Relaxed structures from a DFT study of a single Cu adatom on Ta(110) with Pb in a quarter of its top layer

They can include metastable forms and reference structures, such as a clean host or a free molecule. Learned potentials proposed many of the starting structures, and made any amorphous part.

A clean slab (Pb4Ta60), relaxed in r2SCAN+rVV10 with the first 32 atoms held:
64
Lattice="11.4114 0 0 -3.8038 10.7588 0 0 0 22.5" pbc="T T F"
Ta 0 0 2
Ta 2.853 0 2
Ta 5.706 0 2
Ta 8.559 0 2
Ta -0.951 2.69 2
Ta 1.902 2.69 2
Ta 4.755 2.69 2
Ta 7.608 2.69 2
Ta -1.902 5.38 2
Ta 0.951 5.379 2
Ta 3.804 5.38 2
Ta 6.657 5.379 2
Ta -2.853 8.069 2
Ta 0 8.069 2
Ta 2.853 8.069 2
Ta 5.706 8.069 2
Ta 0.951 1.345 4.329
Ta 3.804 1.345 4.329
Ta 6.657 1.345 4.329
Ta 9.51 1.345 4.329
Ta 0 4.035 4.329
Ta 2.853 4.035 4.329
Ta 5.706 4.035 4.329
Ta 8.559 4.035 4.329
Ta -0.951 6.724 4.329
Ta 1.902 6.724 4.329
Ta 4.755 6.724 4.329
Ta 7.608 6.724 4.329
Ta -1.902 9.414 4.329
Ta 0.951 9.414 4.329
Ta 3.804 9.414 4.329
Ta 6.657 9.414 4.329
Ta 4.732 2.706 6.608
Ta 10.438 2.706 6.608
Ta 0.973 5.364 6.608
Ta 6.679 5.364 6.608
Ta 2.83 8.085 6.608
Ta 8.536 8.085 6.608
Ta -0.929 10.743 6.608
Ta 4.777 10.743 6.608
Ta 1.909 2.7 6.673
Ta 7.615 2.7 6.673
Ta 3.797 5.369 6.673
Ta 9.502 5.369 6.673
Ta 0.007 8.079 6.673
Ta 5.713 8.079 6.673
Ta 1.895 10.749 6.673
Ta 7.6 10.749 6.673
Ta 3.804 1.345 8.798
Ta 9.51 1.345 8.798
Ta 0 4.035 8.798
Ta 5.706 4.035 8.798
Ta 1.902 6.724 8.798
Ta 7.608 6.724 8.798
Ta -1.902 9.414 8.798
Ta 3.804 9.414 8.798
Ta 2.853 4.035 8.992
Ta 8.559 4.035 8.992
Ta 0.951 9.414 8.992
Ta 6.657 9.414 8.992
Pb 0.951 1.345 9.538
Pb 6.657 1.345 9.538
Pb -0.951 6.724 9.538
Pb 4.755 6.724 9.538

A clean slab (Pb4Ta60), relaxed in PBEsol with the first 32 atoms held:
64
Lattice="11.3674 0 0 -3.7891 10.7173 0 0 0 22.4132" pbc="T T F"
Ta 0 0 1.992
Ta 2.842 0 1.992
Ta 5.684 0 1.992
Ta 8.526 0 1.992
Ta -0.947 2.679 1.992
Ta 1.895 2.679 1.992
Ta 4.736 2.679 1.992
Ta 7.578 2.679 1.992
Ta -1.895 5.359 1.992
Ta 0.947 5.359 1.992
Ta 3.789 5.359 1.992
Ta 6.631 5.359 1.992
Ta -2.842 8.038 1.992
Ta 0 8.038 1.992
Ta 2.842 8.038 1.992
Ta 5.684 8.038 1.992
Ta 0.947 1.34 4.313
Ta 3.789 1.34 4.313
Ta 6.631 1.34 4.313
Ta 9.473 1.34 4.313
Ta 0 4.019 4.313
Ta 2.842 4.019 4.313
Ta 5.684 4.019 4.313
Ta 8.525 4.019 4.313
Ta -0.947 6.698 4.313
Ta 1.895 6.698 4.313
Ta 4.736 6.698 4.313
Ta 7.578 6.698 4.313
Ta -1.895 9.378 4.313
Ta 0.947 9.378 4.313
Ta 3.789 9.378 4.313
Ta 6.631 9.378 4.313
Ta 1.902 2.689 6.642
Ta 4.717 2.693 6.582
Ta 7.585 2.689 6.642
Ta 10.401 2.693 6.582
Ta 0.967 5.345 6.582
Ta 3.782 5.348 6.642
Ta 6.65 5.345 6.582
Ta 9.466 5.348 6.642
Ta 0.007 8.048 6.642
Ta 5.691 8.048 6.642
Ta 2.822 8.052 6.582
Ta 8.506 8.052 6.582
Ta -0.928 10.704 6.582
Ta 1.887 10.707 6.642
Ta 4.756 10.704 6.582
Ta 7.571 10.707 6.642
Ta 3.789 1.34 8.759
Ta 9.473 1.34 8.759
Ta 0 4.019 8.759
Ta 5.684 4.019 8.759
Ta 1.895 6.698 8.759
Ta 7.578 6.698 8.759
Ta -1.895 9.378 8.759
Ta 3.789 9.378 8.759
Ta 2.842 4.019 8.939
Ta 8.525 4.019 8.939
Ta 0.947 9.378 8.939
Ta 6.631 9.378 8.939
Pb 0.947 1.34 9.522
Pb 6.631 1.34 9.522
Pb -0.947 6.698 9.522
Pb 4.736 6.698 9.522

A clean slab (Pb4Ta60), relaxed in RPBE with the first 32 atoms held:
64
Lattice="11.5673 0 0 -3.8558 10.9058 0 0 0 22.8073" pbc="T T F"
Ta 0 0 2.027
Ta 2.892 0 2.027
Ta 5.784 0 2.027
Ta 8.675 0 2.027
Ta -0.964 2.727 2.027
Ta 1.928 2.727 2.027
Ta 4.82 2.727 2.027
Ta 7.712 2.727 2.027
Ta -1.928 5.453 2.027
Ta 0.964 5.453 2.027
Ta 3.856 5.453 2.027
Ta 6.748 5.453 2.027
Ta -2.892 8.179 2.027
Ta 0 8.179 2.027
Ta 2.892 8.179 2.027
Ta 5.784 8.179 2.027
Ta 0.964 1.363 4.388
Ta 3.856 1.363 4.388
Ta 6.748 1.363 4.388
Ta 9.639 1.363 4.388
Ta 0 4.09 4.388
Ta 2.892 4.09 4.388
Ta 5.784 4.09 4.388
Ta 8.675 4.09 4.388
Ta -0.964 6.816 4.388
Ta 1.928 6.816 4.388
Ta 4.82 6.816 4.388
Ta 7.712 6.816 4.388
Ta -1.928 9.543 4.388
Ta 0.964 9.543 4.388
Ta 3.856 9.543 4.388
Ta 6.748 9.543 4.388
Ta 4.795 2.744 6.694
Ta 10.578 2.744 6.694
Ta 0.989 5.435 6.694
Ta 6.773 5.435 6.694
Ta 2.867 8.197 6.694
Ta 8.651 8.197 6.694
Ta -0.939 10.888 6.694
Ta 4.845 10.888 6.694
Ta 1.932 2.733 6.772
Ta 7.716 2.733 6.772
Ta 3.851 5.447 6.772
Ta 9.635 5.447 6.772
Ta 0.004 8.186 6.772
Ta 5.788 8.186 6.772
Ta 1.924 10.9 6.772
Ta 7.707 10.9 6.772
Ta 3.856 1.363 8.9
Ta 9.639 1.363 8.9
Ta 0 4.09 8.9
Ta 5.784 4.09 8.9
Ta 1.928 6.816 8.9
Ta 7.712 6.816 8.9
Ta -1.928 9.543 8.9
Ta 3.856 9.543 8.9
Ta 2.892 4.09 9.092
Ta 8.675 4.09 9.092
Ta 0.964 9.543 9.092
Ta 6.748 9.543 9.092
Pb 0.964 1.363 9.77
Pb 6.748 1.363 9.77
Pb -0.964 6.816 9.77
Pb 4.82 6.816 9.77
